Relaxed structures from a DFT study of SiI2N(CH3)2 adsorbed on Si-terminated tetragonal WSi2(112)

They can include metastable forms and reference structures, such as a clean host or a free molecule. Learned potentials proposed many of the starting structures, and made any amorphous part.

A slab (C2H6I2NSi61W24), relaxed in rev-vdW-DF2 with the first 48 atoms held:
96
Lattice="12.8777 0 0 -3.2607 9.6582 0 0 0 25" pbc="T T F"
Si 3.079 3.092 6
Si 9.518 3.092 6
Si -0.154 6.311 6
Si 6.285 6.311 6
Si 3.051 9.531 6
Si 9.49 9.531 6
Si 5.51 2.3 6.67
Si 11.949 2.3 6.67
Si 2.276 5.519 6.67
Si 8.715 5.519 6.67
Si -0.957 8.739 6.67
Si 5.482 8.739 6.67
W 1.479 1.485 7.322
W 7.918 1.485 7.322
W 4.685 4.705 7.322
W 11.124 4.705 7.322
W 1.451 7.924 7.322
W 7.89 7.924 7.322
Si 3.887 0.671 7.973
Si 10.326 0.671 7.973
Si 0.654 3.89 7.973
Si 7.093 3.89 7.973
Si 3.86 7.109 7.973
Si 10.299 7.109 7.973
Si 3.085 3.098 8.643
Si 9.524 3.098 8.643
Si -0.148 6.317 8.643
Si 6.29 6.317 8.643
Si 3.057 9.537 8.643
Si 9.496 9.537 8.643
W 5.493 2.283 9.294
W 11.932 2.283 9.294
W 2.26 5.503 9.294
W 8.699 5.503 9.294
W -0.973 8.722 9.294
W 5.465 8.722 9.294
Si 1.462 1.468 9.946
Si 7.901 1.468 9.946
Si 4.668 4.688 9.946
Si 11.107 4.688 9.946
Si 1.435 7.907 9.946
Si 7.874 7.907 9.946
Si 3.893 0.676 10.616
Si 10.332 0.676 10.616
Si 0.66 3.896 10.616
Si 7.099 3.896 10.616
Si 3.866 7.115 10.616
Si 10.304 7.115 10.616
W 3.076 3.096 11.262
W 9.514 3.091 11.269
W -0.157 6.31 11.269
W 6.274 6.316 11.294
W 3.055 9.514 11.274
W 9.492 9.522 11.267
Si 5.511 2.296 11.883
Si 11.947 2.299 11.882
Si 2.266 5.511 11.889
Si 8.71 5.507 11.888
Si -0.962 8.735 11.882
Si 5.464 8.751 11.868
Si 7.913 7.909 12.688
Si 7.905 1.448 12.783
Si 1.456 1.453 12.772
Si 4.661 4.674 12.781
Si 11.104 4.669 12.754
Si 1.428 7.903 12.781
W 3.909 0.707 13.169
W 10.371 0.702 13.168
W 0.664 3.908 13.16
W 7.13 3.91 13.182
W 10.323 7.141 13.188
W 3.897 7.155 13.287
Si 9.523 3.027 13.884
Si 3.092 3.074 13.87
Si 6.316 6.244 13.881
Si -0.161 6.303 13.879
Si 3.041 9.532 13.866
Si 9.49 9.502 13.887
Si 5.63 2.275 14.414
Si 12.104 2.251 14.405
Si 2.273 5.449 14.4
Si 8.966 5.385 14.405
Si 5.88 8.587 14.397
Si -0.853 8.749 14.404
Si 3.963 7.193 15.813
H 7.465 0.54 16.264
N 5.422 8.438 16.263
H 6.931 6.972 16.648
C 8.289 0.098 16.84
H 9.158 0.773 16.794
H 7.392 8.666 17.002
C 6.577 7.926 17.054
I 4.559 5.103 17.151
I 1.997 8.054 17.163
H 4.709 9.62 17.883
H 6.272 7.784 18.101

A slab (C2H6I2NSi61W24), relaxed in rev-vdW-DF2 with the first 48 atoms held:
96
Lattice="12.8777 0 0 -3.2607 9.6582 0 0 0 25" pbc="T T F"
Si 3.079 3.092 6
Si 9.518 3.092 6
Si -0.154 6.311 6
Si 6.285 6.311 6
Si 3.051 9.531 6
Si 9.49 9.531 6
Si 5.51 2.3 6.67
Si 11.949 2.3 6.67
Si 2.276 5.519 6.67
Si 8.715 5.519 6.67
Si -0.957 8.739 6.67
Si 5.482 8.739 6.67
W 1.479 1.485 7.322
W 7.918 1.485 7.322
W 4.685 4.705 7.322
W 11.124 4.705 7.322
W 1.451 7.924 7.322
W 7.89 7.924 7.322
Si 3.887 0.671 7.973
Si 10.326 0.671 7.973
Si 0.654 3.89 7.973
Si 7.093 3.89 7.973
Si 3.86 7.109 7.973
Si 10.299 7.109 7.973
Si 3.085 3.098 8.643
Si 9.524 3.098 8.643
Si -0.148 6.317 8.643
Si 6.29 6.317 8.643
Si 3.057 9.537 8.643
Si 9.496 9.537 8.643
W 5.493 2.283 9.294
W 11.932 2.283 9.294
W 2.26 5.503 9.294
W 8.699 5.503 9.294
W -0.973 8.722 9.294
W 5.465 8.722 9.294
Si 1.462 1.468 9.946
Si 7.901 1.468 9.946
Si 4.668 4.688 9.946
Si 11.107 4.688 9.946
Si 1.435 7.907 9.946
Si 7.874 7.907 9.946
Si 3.893 0.676 10.616
Si 10.332 0.676 10.616
Si 0.66 3.896 10.616
Si 7.099 3.896 10.616
Si 3.866 7.115 10.616
Si 10.304 7.115 10.616
W 3.075 3.087 11.277
W 9.518 3.1 11.276
W -0.172 6.309 11.301
W 6.283 6.306 11.281
W 3.044 9.522 11.274
W 9.497 9.508 11.278
Si 5.503 2.301 11.876
Si 11.955 2.285 11.889
Si 2.272 5.505 11.894
Si 8.692 5.533 11.853
Si 5.477 8.732 11.878
Si -0.972 8.754 11.874
Si 7.89 1.433 12.74
Si 11.123 4.653 12.719
Si 1.483 7.896 12.682
Si 1.487 1.455 12.758
Si 4.673 4.667 12.755
Si 7.86 7.883 12.778
W 3.94 0.714 13.176
W 10.359 0.693 13.16
W 0.686 3.917 13.189
W 7.117 3.915 13.181
W 3.887 7.144 13.185
W 10.314 7.153 13.311
Si 3.089 3.027 13.9
Si 9.518 2.962 13.86
Si -0.147 6.21 13.901
Si 6.291 6.26 13.904
Si 3.066 9.48 13.901
Si 9.495 9.536 13.851
Si -0.684 2.181 14.425
Si 5.755 2.19 14.374
Si 9.015 5.215 14.354
Si 2.571 5.37 14.408
Si -0.454 8.528 14.364
Si 5.692 8.652 14.388
Si 9.932 7.231 15.768
H -1.566 4.712 16.111
N 9.315 5.463 16.263
H 10.102 3.545 16.725
C 10.426 4.597 16.751
H 7.279 5.846 16.753
H 7.844 4.178 17.061
C 8.12 5.243 17.115
I 8.326 8.665 17.099
I -0.827 7.762 17.259
H 10.684 4.881 17.783
H 8.347 5.519 18.155

A slab (C2H6I2NSi61W24), relaxed in rev-vdW-DF2 with the first 48 atoms held:
96
Lattice="12.8777 0 0 -3.2607 9.6582 0 0 0 25" pbc="T T F"
Si 3.079 3.092 6
Si 9.518 3.092 6
Si -0.154 6.311 6
Si 6.285 6.311 6
Si 3.051 9.531 6
Si 9.49 9.531 6
Si 5.51 2.3 6.67
Si 11.949 2.3 6.67
Si 2.276 5.519 6.67
Si 8.715 5.519 6.67
Si -0.957 8.739 6.67
Si 5.482 8.739 6.67
W 1.479 1.485 7.322
W 7.918 1.485 7.322
W 4.685 4.705 7.322
W 11.124 4.705 7.322
W 1.451 7.924 7.322
W 7.89 7.924 7.322
Si 3.887 0.671 7.973
Si 10.326 0.671 7.973
Si 0.654 3.89 7.973
Si 7.093 3.89 7.973
Si 3.86 7.109 7.973
Si 10.299 7.109 7.973
Si 3.085 3.098 8.643
Si 9.524 3.098 8.643
Si -0.148 6.317 8.643
Si 6.29 6.317 8.643
Si 3.057 9.537 8.643
Si 9.496 9.537 8.643
W 5.493 2.283 9.294
W 11.932 2.283 9.294
W 2.26 5.503 9.294
W 8.699 5.503 9.294
W -0.973 8.722 9.294
W 5.465 8.722 9.294
Si 1.462 1.468 9.946
Si 7.901 1.468 9.946
Si 4.668 4.688 9.946
Si 11.107 4.688 9.946
Si 1.435 7.907 9.946
Si 7.874 7.907 9.946
Si 3.893 0.676 10.616
Si 10.332 0.676 10.616
Si 0.66 3.896 10.616
Si 7.099 3.896 10.616
Si 3.866 7.115 10.616
Si 10.304 7.115 10.616
W 3.079 3.1 11.276
W 9.514 3.087 11.277
W -0.156 6.306 11.281
W 6.267 6.309 11.301
W 3.059 9.508 11.277
W 9.483 9.522 11.274
Si 5.517 2.284 11.888
Si 11.942 2.301 11.876
Si 2.253 5.533 11.853
Si 8.711 5.505 11.894
Si -0.962 8.732 11.878
Si 5.467 8.754 11.874
Si 1.451 1.433 12.74
Si 4.684 4.653 12.718
Si 7.922 7.896 12.682
Si 7.925 1.455 12.759
Si 11.112 4.667 12.755
Si 1.422 7.884 12.778
W 3.92 0.693 13.16
W 10.379 0.714 13.176
W 0.678 3.915 13.181
W 7.124 3.917 13.189
W 10.326 7.144 13.185
W 3.875 7.153 13.311
Si 3.079 2.964 13.861
Si 9.527 3.027 13.9
Si 6.292 6.21 13.901
Si -0.148 6.26 13.905
Si 3.055 9.536 13.851
Si 9.505 9.48 13.901
Si -0.686 2.192 14.374
Si 5.752 2.183 14.424
Si 2.575 5.216 14.354
Si 9.009 5.37 14.409
Si 5.984 8.529 14.364
Si -0.748 8.653 14.389
Si 3.494 7.232 15.769
H 4.865 4.707 16.116
N 2.871 5.466 16.264
H 3.651 3.545 16.732
C 3.978 4.597 16.756
H 0.837 5.86 16.752
H 1.388 4.188 17.052
C 1.673 5.25 17.112
I 1.895 8.672 17.102
I 5.617 7.754 17.26
H 4.236 4.883 17.787
H 1.9 5.52 18.154
